Relaxed point defects in Mo2SeTe3 (P21/m)

Each is one defect in a periodic cell, named by the atoms that it adds and removes. Nearby atoms may have rearranged, and its site needn't be the most stable one. Unless it was free, the lattice is the bulk crystal's, which may come from another functional.

Mo in place of one Se atom (Mo25Se11Te36, charge +2), relaxed in r2SCAN+rVV10:
72
Lattice="-12.0503 0 0.0607 -6.0252 10.4412 0.0303 0.1217 0 -14.0403" pbc="T T T"
Te -6.578 0.918 -12.442
Te -0.418 0.866 -12.437
Te -6.57 4.331 -12.434
Te -12.469 4.355 -12.383
Te -12.551 7.843 -12.403
Te -6.535 7.821 -12.429
Mo -9.504 2.608 -12.234
Se -3.468 2.621 -12.241
Se -9.528 6.089 -12.17
Se -3.487 6.091 -12.222
Se -9.514 9.584 -12.188
Se -15.569 9.579 -12.136
Mo -2.501 0.891 -10.638
Mo -8.637 0.951 -10.605
Mo -11.354 2.613 -10.577
Mo -5.443 2.618 -10.641
Mo -8.634 4.271 -10.604
Mo -2.496 4.35 -10.639
Mo -11.49 6.13 -10.576
Mo -5.476 6.088 -10.625
Mo -14.563 7.838 -10.563
Mo -8.541 7.836 -10.588
Mo -5.474 9.532 -10.595
Mo -11.511 9.595 -10.606
Te -6.497 0.895 -8.833
Te -0.463 0.856 -8.833
Te -3.451 2.619 -8.78
Te -6.493 4.329 -8.831
Te -12.511 4.374 -8.776
Te -3.473 6.084 -8.778
Te -6.512 7.798 -8.791
Te -12.53 7.872 -8.775
Te -9.511 9.597 -8.753
Te -9.526 6.113 -8.712
Te -15.548 9.554 -8.678
Te -9.499 2.613 -8.588
Te -8.448 0.857 -5.226
Te -2.421 0.868 -5.24
Te -5.424 2.608 -5.17
Te -14.47 4.347 -5.18
Te -8.446 4.355 -5.227
Te -5.431 6.087 -5.17
Te -14.48 7.823 -5.189
Te -8.455 7.83 -5.221
Te -11.466 2.607 -5.128
Te -11.464 6.085 -5.134
Te -17.489 9.57 -5.104
Te -11.456 9.57 -5.14
Mo -6.468 0.868 -3.37
Mo -9.396 2.605 -3.38
Mo -3.374 2.608 -3.381
Mo -6.469 4.344 -3.37
Mo -9.407 6.086 -3.363
Mo -6.473 7.823 -3.367
Mo -9.407 9.568 -3.356
Mo -12.49 0.863 -3.319
Mo -12.49 4.348 -3.319
Mo -15.43 6.084 -3.325
Mo -12.497 7.831 -3.335
Mo -15.434 9.563 -3.331
Se -8.441 0.87 -1.777
Se -2.414 0.864 -1.787
Se -8.44 4.341 -1.776
Se -8.442 7.826 -1.768
Se -14.462 4.349 -1.725
Se -14.466 7.828 -1.736
Te -5.406 2.607 -1.574
Te -5.408 6.082 -1.572
Te -11.386 2.606 -1.53
Te -11.428 6.097 -1.541
Te -17.456 9.554 -1.508
Te -11.434 9.573 -1.541

Mo in place of one Se atom (Mo25Se11Te36, charge -2, atomic moments summing to 1.6 μB), loosely relaxed in r2SCAN+rVV10:
72
Lattice="-12.0503 0 0.0607 -6.0252 10.4412 0.0303 0.1217 0 -14.0403" pbc="T T T"
Te -12.427 0.872 -12.378
Te -6.58 0.887 -12.446
Te -6.592 4.344 -12.443
Te -12.435 4.361 -12.38
Te -6.545 7.834 -12.351
Se -3.412 2.618 -12.254
Te -12.575 7.837 -12.322
Se -3.497 6.055 -12.239
Se -9.54 6.217 -12.215
Se -15.567 9.459 -12.18
Se -9.515 9.618 -12.2
Mo -8.824 2.606 -11.783
Mo -5.382 2.612 -10.668
Mo -2.479 0.879 -10.637
Mo -11.416 2.619 -10.608
Mo -2.486 4.36 -10.636
Mo -5.449 6.045 -10.607
Mo -11.433 6.133 -10.556
Mo -8.612 7.906 -10.556
Mo -11.476 9.624 -10.58
Mo -8.568 0.551 -10.486
Mo -8.599 4.664 -10.5
Mo -14.644 7.767 -10.524
Mo -17.46 9.546 -10.519
Te -9.393 2.608 -8.866
Te -12.468 0.899 -8.787
Te -6.459 0.894 -8.793
Te -3.438 2.615 -8.793
Te -12.47 4.342 -8.79
Te -6.482 4.328 -8.805
Te -6.516 7.804 -8.823
Te -12.543 7.864 -8.796
Te -3.487 6.019 -8.738
Te -9.504 9.648 -8.712
Te -9.562 6.244 -8.569
Te -15.588 9.425 -8.533
Te -8.479 0.864 -5.262
Te -2.452 0.874 -5.267
Te -8.477 4.349 -5.257
Te -11.483 2.609 -5.175
Te -5.454 2.609 -5.192
Te -14.503 4.342 -5.206
Te -11.495 6.086 -5.162
Te -5.459 6.089 -5.198
Te -14.501 7.816 -5.211
Te -8.477 7.839 -5.24
Te -11.485 9.568 -5.163
Te -17.519 9.569 -5.134
Mo -12.515 0.87 -3.355
Mo -6.504 0.867 -3.394
Mo -9.431 2.603 -3.399
Mo -3.407 2.608 -3.4
Mo -12.518 4.342 -3.353
Mo -6.497 4.348 -3.393
Mo -9.438 6.089 -3.391
Mo -12.521 7.825 -3.355
Mo -6.495 7.825 -3.388
Mo -15.461 9.568 -3.363
Mo -9.433 9.574 -3.376
Mo -15.463 6.082 -3.347
Se -8.474 0.869 -1.794
Se -2.434 0.869 -1.809
Se -8.472 4.343 -1.799
Se -14.494 7.829 -1.757
Se -8.467 7.826 -1.788
Se -14.487 4.347 -1.747
Te -5.446 2.605 -1.585
Te -11.459 6.086 -1.556
Te -5.44 6.084 -1.583
Te -11.466 9.57 -1.555
Te -11.441 2.605 -1.548
Te -17.482 9.564 -1.529

Mo in place of one Se atom (Mo25Se11Te36, charge +1, atomic moments summing to 0.8 μB), loosely relaxed in r2SCAN+rVV10:
72
Lattice="-12.0503 0 0.0607 -6.0252 10.4412 0.0303 0.1217 0 -14.0403" pbc="T T T"
Te -6.588 0.908 -12.491
Te -0.451 0.878 -12.485
Te -6.579 4.345 -12.488
Te -12.497 4.349 -12.43
Se -3.497 6.069 -12.252
Te -12.545 7.837 -12.314
Te -6.527 7.838 -12.34
Se -3.542 2.62 -12.158
Se -9.507 6.15 -12.195
Se -15.546 9.537 -12.161
Se -9.526 9.614 -12.215
Mo -9.176 2.643 -11.85
Mo -2.493 0.852 -10.627
Mo -11.524 2.617 -10.614
Mo -5.614 2.622 -10.614
Mo -2.49 4.394 -10.63
Mo -11.437 6.038 -10.579
Mo -5.434 5.994 -10.609
Mo -8.633 7.89 -10.571
Mo -11.473 9.687 -10.584
Mo -8.436 0.653 -10.511
Mo -8.416 4.61 -10.495
Mo -14.651 7.797 -10.549
Mo -17.475 9.636 -10.54
Te -9.441 2.625 -8.893
Te -6.503 7.827 -8.871
Te -0.453 0.898 -8.805
Te -3.497 2.621 -8.836
Te -12.527 7.85 -8.849
Te -6.474 0.876 -8.696
Te -12.502 4.341 -8.75
Te -6.457 4.358 -8.684
Te -3.474 6.056 -8.737
Te -9.511 9.632 -8.704
Te -9.545 6.192 -8.617
Te -15.564 9.493 -8.597
Te -2.433 0.865 -5.261
Te -8.462 0.854 -5.249
Te -11.466 2.602 -5.161
Te -5.435 2.602 -5.182
Te -14.483 4.337 -5.2
Te -8.462 4.343 -5.249
Te -11.474 6.081 -5.153
Te -5.439 6.087 -5.185
Te -14.485 7.813 -5.207
Te -8.459 7.828 -5.236
Te -11.465 9.557 -5.156
Te -17.5 9.562 -5.127
Mo -6.482 0.857 -3.391
Mo -9.41 2.599 -3.393
Mo -3.386 2.6 -3.4
Mo -6.482 4.342 -3.391
Mo -9.416 6.082 -3.384
Mo -12.506 7.82 -3.352
Mo -6.481 7.822 -3.383
Mo -15.444 9.556 -3.355
Mo -9.415 9.563 -3.374
Mo -12.498 0.862 -3.349
Mo -12.498 4.338 -3.346
Mo -15.439 6.078 -3.342
Se -8.453 0.858 -1.796
Se -2.419 0.86 -1.81
Se -8.452 4.338 -1.796
Se -14.474 7.822 -1.752
Se -8.45 7.819 -1.782
Se -14.469 4.341 -1.748
Te -11.414 2.599 -1.553
Te -5.421 2.599 -1.594
Te -11.438 6.085 -1.556
Te -5.421 6.081 -1.59
Te -11.446 9.561 -1.559
Te -17.465 9.556 -1.526

Mo in place of one Se atom (Mo25Se11Te36, charge -1, atomic moments summing to 0.8 μB), relaxed in r2SCAN+rVV10:
72
Lattice="-12.0503 0 0.0607 -6.0252 10.4412 0.0303 0.1217 0 -14.0403" pbc="T T T"
Te -6.573 0.873 -12.466
Te -6.586 4.356 -12.455
Te -12.435 0.876 -12.377
Te -12.44 4.358 -12.379
Te -6.54 7.843 -12.364
Te -12.573 7.828 -12.337
Se -3.443 2.618 -12.239
Se -3.503 6.061 -12.231
Se -9.536 6.213 -12.206
Se -15.561 9.47 -12.168
Se -9.519 9.609 -12.193
Mo -8.8 2.614 -11.781
Mo -5.441 2.604 -10.678
Mo -2.491 0.881 -10.635
Mo -11.408 2.617 -10.604
Mo -2.494 4.358 -10.635
Mo -11.442 6.134 -10.555
Mo -5.464 6.061 -10.603
Mo -8.59 7.903 -10.556
Mo -5.421 9.55 -10.581
Mo -11.493 9.607 -10.577
Mo -8.537 0.566 -10.487
Mo -8.581 4.659 -10.499
Mo -14.622 7.771 -10.526
Te -9.392 2.61 -8.857
Te -12.474 0.904 -8.789
Te -6.45 0.887 -8.781
Te -3.463 2.616 -8.804
Te -12.475 4.337 -8.792
Te -6.475 4.33 -8.798
Te -6.509 7.815 -8.809
Te -12.54 7.854 -8.781
Te -3.486 6.026 -8.746
Te -9.506 9.642 -8.716
Te -9.559 6.242 -8.575
Te -15.582 9.434 -8.545
Te -8.475 0.862 -5.258
Te -2.453 0.872 -5.267
Te -8.476 4.351 -5.256
Te -11.484 2.608 -5.173
Te -5.455 2.609 -5.187
Te -14.502 4.341 -5.205
Te -11.493 6.086 -5.161
Te -5.458 6.089 -5.196
Te -14.501 7.816 -5.208
Te -8.476 7.838 -5.239
Te -11.483 9.566 -5.162
Te -17.518 9.569 -5.134
Mo -12.517 0.868 -3.356
Mo -6.501 0.863 -3.392
Mo -9.43 2.604 -3.402
Mo -3.406 2.606 -3.401
Mo -12.516 4.343 -3.353
Mo -6.499 4.349 -3.392
Mo -9.436 6.088 -3.391
Mo -12.52 7.824 -3.355
Mo -6.494 7.826 -3.388
Mo -15.461 9.566 -3.362
Mo -9.433 9.573 -3.377
Mo -15.461 6.082 -3.347
Se -8.473 0.868 -1.797
Se -2.434 0.867 -1.81
Se -8.472 4.343 -1.799
Se -14.493 7.829 -1.759
Se -8.466 7.826 -1.789
Se -14.485 4.347 -1.749
Te -11.44 2.604 -1.557
Te -5.444 2.605 -1.588
Te -11.456 6.086 -1.558
Te -5.438 6.086 -1.586
Te -11.463 9.566 -1.556
Te -17.482 9.565 -1.532

Mo in place of one Te atom (Mo25Se12Te35, charge -2), relaxed in r2SCAN+rVV10:
72
Lattice="-12.0503 0 0.0607 -6.0252 10.4412 0.0303 0.1217 0 -14.0403" pbc="T T T"
Te -0.44 0.837 -12.386
Te -6.538 4.351 -12.388
Te -6.55 0.953 -12.333
Se -3.287 2.614 -12.33
Te -12.468 4.367 -12.313
Te -6.56 7.767 -12.345
Te -12.508 7.869 -12.299
Se -15.609 9.395 -12.255
Se -9.52 2.671 -12.189
Se -3.469 6.045 -12.168
Se -9.502 6.093 -12.084
Se -9.54 9.584 -12.099
Mo -8.773 0.746 -10.714
Mo -5.191 2.701 -10.699
Mo -2.478 0.9 -10.594
Mo -2.449 4.328 -10.591
Mo -5.44 6.022 -10.574
Mo -5.453 9.486 -10.587
Mo -11.421 2.586 -10.539
Mo -8.54 4.344 -10.474
Mo -11.459 6.115 -10.493
Mo -14.581 7.8 -10.528
Mo -8.56 7.84 -10.502
Mo -11.534 9.675 -10.515
Mo -6.863 1.503 -9.436
Te -0.431 0.824 -8.819
Te -6.482 7.777 -8.758
Te -3.417 2.588 -8.709
Te -6.451 4.234 -8.695
Te -12.471 4.331 -8.724
Te -3.444 6.048 -8.728
Te -12.541 7.933 -8.72
Te -15.499 9.538 -8.676
Te -9.568 9.662 -8.672
Te -9.409 2.535 -8.621
Te -9.497 6.111 -8.635
Te -8.438 0.857 -5.258
Te -2.434 0.861 -5.281
Te -8.45 4.33 -5.256
Te -11.462 2.599 -5.164
Te -5.439 2.598 -5.205
Te -14.485 4.337 -5.211
Te -11.467 6.089 -5.166
Te -5.435 6.078 -5.194
Te -14.483 7.821 -5.219
Te -8.462 7.826 -5.248
Te -11.471 9.578 -5.166
Te -17.485 9.562 -5.133
Mo -12.506 0.86 -3.364
Mo -6.477 0.872 -3.381
Mo -9.405 2.592 -3.388
Mo -3.39 2.592 -3.412
Mo -12.497 4.343 -3.362
Mo -6.474 4.334 -3.392
Mo -15.434 6.082 -3.352
Mo -9.41 6.076 -3.395
Mo -12.505 7.826 -3.36
Mo -6.481 7.818 -3.394
Mo -15.429 9.559 -3.353
Mo -9.414 9.569 -3.386
Se -8.444 0.858 -1.779
Se -2.418 0.857 -1.815
Se -14.467 4.339 -1.758
Se -8.446 4.337 -1.796
Se -14.469 7.82 -1.753
Se -8.452 7.819 -1.796
Te -11.438 2.597 -1.564
Te -5.413 2.601 -1.58
Te -11.434 6.086 -1.562
Te -5.415 6.079 -1.59
Te -17.47 9.558 -1.537
Te -11.441 9.566 -1.546

Mo in place of one Te atom (Mo25Se12Te35, charge -4), relaxed in r2SCAN+rVV10:
72
Lattice="-12.0503 0 0.0607 -6.0252 10.4412 0.0303 0.1217 0 -14.0403" pbc="T T T"
Te -0.453 0.912 -12.426
Te -6.554 4.213 -12.422
Te -12.543 4.396 -12.391
Te -6.45 7.834 -12.434
Te -12.503 7.961 -12.435
Se -3.494 6.035 -12.31
Se -3.519 2.52 -12.249
Se -9.545 2.701 -12.228
Se -9.466 6.135 -12.183
Se -9.405 9.571 -12.227
Se -15.392 9.673 -12.174
Mo -6.857 0.288 -11.775
Mo -5.477 2.476 -10.678
Mo -2.548 4.339 -10.666
Mo -5.418 6.047 -10.671
Mo -2.483 0.823 -10.615
Mo -11.469 2.687 -10.577
Mo -8.602 4.357 -10.577
Mo -11.458 6.146 -10.606
Mo -14.599 7.748 -10.645
Mo -8.46 7.859 -10.591
Mo -17.436 9.597 -10.582
Mo -8.694 1.144 -10.467
Mo -11.198 9.555 -10.493
Te -6.474 4.29 -8.876
Te -6.394 7.818 -8.85
Te -6.508 0.807 -8.842
Te -12.459 0.883 -8.803
Te -3.484 2.582 -8.793
Te -12.549 4.414 -8.816
Te -3.475 6.061 -8.8
Te -12.527 7.853 -8.815
Te -9.488 6.146 -8.746
Te -15.47 9.57 -8.732
Te -9.581 2.784 -8.557
Te -9.305 9.566 -8.586
Te -8.464 0.871 -5.29
Te -2.445 0.883 -5.294
Te -8.459 4.356 -5.26
Te -5.44 2.618 -5.207
Te -14.5 4.366 -5.229
Te -11.473 6.097 -5.153
Te -5.438 6.093 -5.19
Te -14.489 7.829 -5.242
Te -8.46 7.83 -5.231
Te -11.472 9.577 -5.167
Te -11.471 2.618 -5.132
Te -17.479 9.581 -5.108
Mo -6.527 0.878 -3.412
Mo -0.505 0.875 -3.414
Mo -9.36 2.6 -3.387
Mo -3.375 2.616 -3.414
Mo -6.502 4.345 -3.393
Mo -12.551 4.366 -3.352
Mo -9.397 6.076 -3.377
Mo -12.549 7.837 -3.356
Mo -6.486 7.819 -3.38
Mo -15.377 9.575 -3.35
Mo -9.398 9.597 -3.385
Mo -15.426 6.105 -3.35
Se -2.441 0.88 -1.794
Se -8.447 4.344 -1.773
Se -8.458 7.834 -1.789
Se -8.427 0.867 -1.746
Se -14.497 4.357 -1.739
Se -14.478 7.828 -1.716
Te -11.435 2.611 -1.585
Te -5.428 2.597 -1.595
Te -11.45 6.098 -1.565
Te -5.422 6.076 -1.594
Te -11.461 9.597 -1.57
Te -17.448 9.583 -1.547

Mo in place of one Te atom (Mo25Se12Te35, charge +1, atomic moments summing to 0.9 μB), loosely relaxed in r2SCAN+rVV10:
72
Lattice="-12.0503 0 0.0607 -6.0252 10.4412 0.0303 0.1217 0 -14.0403" pbc="T T T"
Te -6.487 0.887 -12.38
Te -0.481 0.874 -12.393
Se -9.516 2.615 -12.362
Te -6.494 4.336 -12.368
Te -6.544 7.808 -12.362
Te -12.532 4.361 -12.335
Te -12.562 7.855 -12.326
Se -3.434 2.617 -12.169
Se -9.536 6.102 -12.134
Se -3.477 6.093 -12.127
Se -15.563 9.564 -12.11
Se -9.516 9.582 -12.096
Mo -2.5 0.895 -10.554
Mo -8.605 1.01 -10.614
Mo -11.32 2.618 -10.552
Mo -5.393 2.614 -10.572
Mo -8.62 4.207 -10.602
Mo -2.49 4.34 -10.553
Mo -5.472 6.085 -10.556
Mo -5.478 9.558 -10.573
Mo -11.495 6.101 -10.53
Mo -8.553 7.815 -10.531
Mo -14.572 7.863 -10.498
Mo -11.504 9.591 -10.523
Te -6.549 0.944 -8.779
Mo -9.414 2.588 -8.841
Te -6.545 4.293 -8.783
Te -12.448 0.9 -8.73
Te -3.448 2.622 -8.682
Te -12.44 4.318 -8.717
Te -9.512 6 -8.694
Te -3.472 6.1 -8.704
Te -12.524 7.844 -8.714
Te -6.507 7.819 -8.748
Te -9.505 9.578 -8.673
Te -15.548 9.675 -8.671
Te -2.443 0.865 -5.268
Te -8.478 0.886 -5.226
Te -5.449 2.61 -5.182
Te -14.493 4.348 -5.207
Te -8.479 4.329 -5.226
Te -11.475 6.093 -5.157
Te -5.453 6.084 -5.189
Te -14.496 7.831 -5.206
Te -8.471 7.823 -5.237
Te -11.477 9.574 -5.155
Te -11.458 2.608 -5.147
Te -17.503 9.561 -5.13
Mo -12.511 0.859 -3.36
Mo -6.486 0.869 -3.38
Mo -9.423 2.607 -3.351
Mo -3.393 2.606 -3.407
Mo -6.487 4.346 -3.38
Mo -12.512 4.351 -3.359
Mo -9.426 6.085 -3.376
Mo -12.513 7.831 -3.354
Mo -6.488 7.822 -3.384
Mo -9.424 9.566 -3.379
Mo -15.449 6.087 -3.35
Mo -15.454 9.568 -3.349
Se -8.454 0.858 -1.775
Se -2.427 0.863 -1.815
Se -14.478 4.35 -1.753
Se -8.453 4.355 -1.773
Se -14.483 7.828 -1.755
Se -8.457 7.826 -1.784
Te -11.467 2.604 -1.561
Te -5.418 2.608 -1.584
Te -11.453 6.089 -1.556
Te -5.421 6.086 -1.584
Te -11.448 9.568 -1.553
Te -17.478 9.562 -1.525

Mo in place of one Te atom (Mo25Se12Te35, charge -1, atomic moments summing to 0.8 μB), loosely relaxed in r2SCAN+rVV10:
72
Lattice="-12.0503 0 0.0607 -6.0252 10.4412 0.0303 0.1217 0 -14.0403" pbc="T T T"
Te -0.441 0.839 -12.389
Te -6.534 4.35 -12.389
Te -6.555 0.95 -12.321
Se -3.291 2.614 -12.328
Te -12.472 4.37 -12.321
Te -6.557 7.775 -12.35
Te -12.51 7.866 -12.306
Se -15.607 9.404 -12.257
Se -9.526 2.67 -12.195
Se -3.471 6.047 -12.165
Se -9.506 6.1 -12.093
Se -9.535 9.584 -12.104
Mo -8.784 0.746 -10.709
Mo -5.185 2.702 -10.695
Mo -2.476 0.9 -10.596
Mo -2.446 4.327 -10.591
Mo -5.449 6.035 -10.571
Mo -5.448 9.489 -10.587
Mo -11.428 2.597 -10.539
Mo -8.547 4.354 -10.494
Mo -11.46 6.112 -10.499
Mo -14.581 7.806 -10.53
Mo -8.556 7.84 -10.507
Mo -11.528 9.665 -10.522
Mo -6.836 1.459 -9.408
Te -0.432 0.826 -8.822
Te -6.485 7.789 -8.753
Te -9.423 2.538 -8.656
Te -3.41 2.591 -8.708
Te -6.452 4.244 -8.739
Te -12.473 4.338 -8.72
Te -3.446 6.056 -8.735
Te -12.538 7.931 -8.724
Te -15.5 9.536 -8.671
Te -9.564 9.66 -8.677
Te -9.496 6.111 -8.638
Te -2.433 0.86 -5.273
Te -8.443 0.853 -5.24
Te -11.463 2.601 -5.165
Te -5.439 2.591 -5.186
Te -14.482 4.338 -5.209
Te -8.453 4.332 -5.246
Te -11.467 6.087 -5.163
Te -5.436 6.077 -5.193
Te -14.484 7.818 -5.21
Te -8.46 7.824 -5.246
Te -11.469 9.571 -5.158
Te -17.488 9.561 -5.134
Mo -12.501 0.86 -3.363
Mo -6.475 0.86 -3.373
Mo -9.412 2.593 -3.386
Mo -3.386 2.597 -3.409
Mo -12.496 4.341 -3.359
Mo -6.473 4.336 -3.39
Mo -15.436 6.078 -3.35
Mo -9.412 6.078 -3.391
Mo -12.5 7.824 -3.356
Mo -6.478 7.817 -3.395
Mo -15.437 9.556 -3.35
Mo -9.415 9.562 -3.383
Se -8.449 0.857 -1.781
Se -2.416 0.857 -1.817
Se -14.464 4.34 -1.755
Se -8.446 4.339 -1.796
Se -14.469 7.818 -1.754
Se -8.446 7.818 -1.793
Te -11.44 2.597 -1.561
Te -5.411 2.602 -1.582
Te -11.433 6.083 -1.559
Te -5.414 6.08 -1.589
Te -17.473 9.557 -1.535
Te -11.437 9.562 -1.544
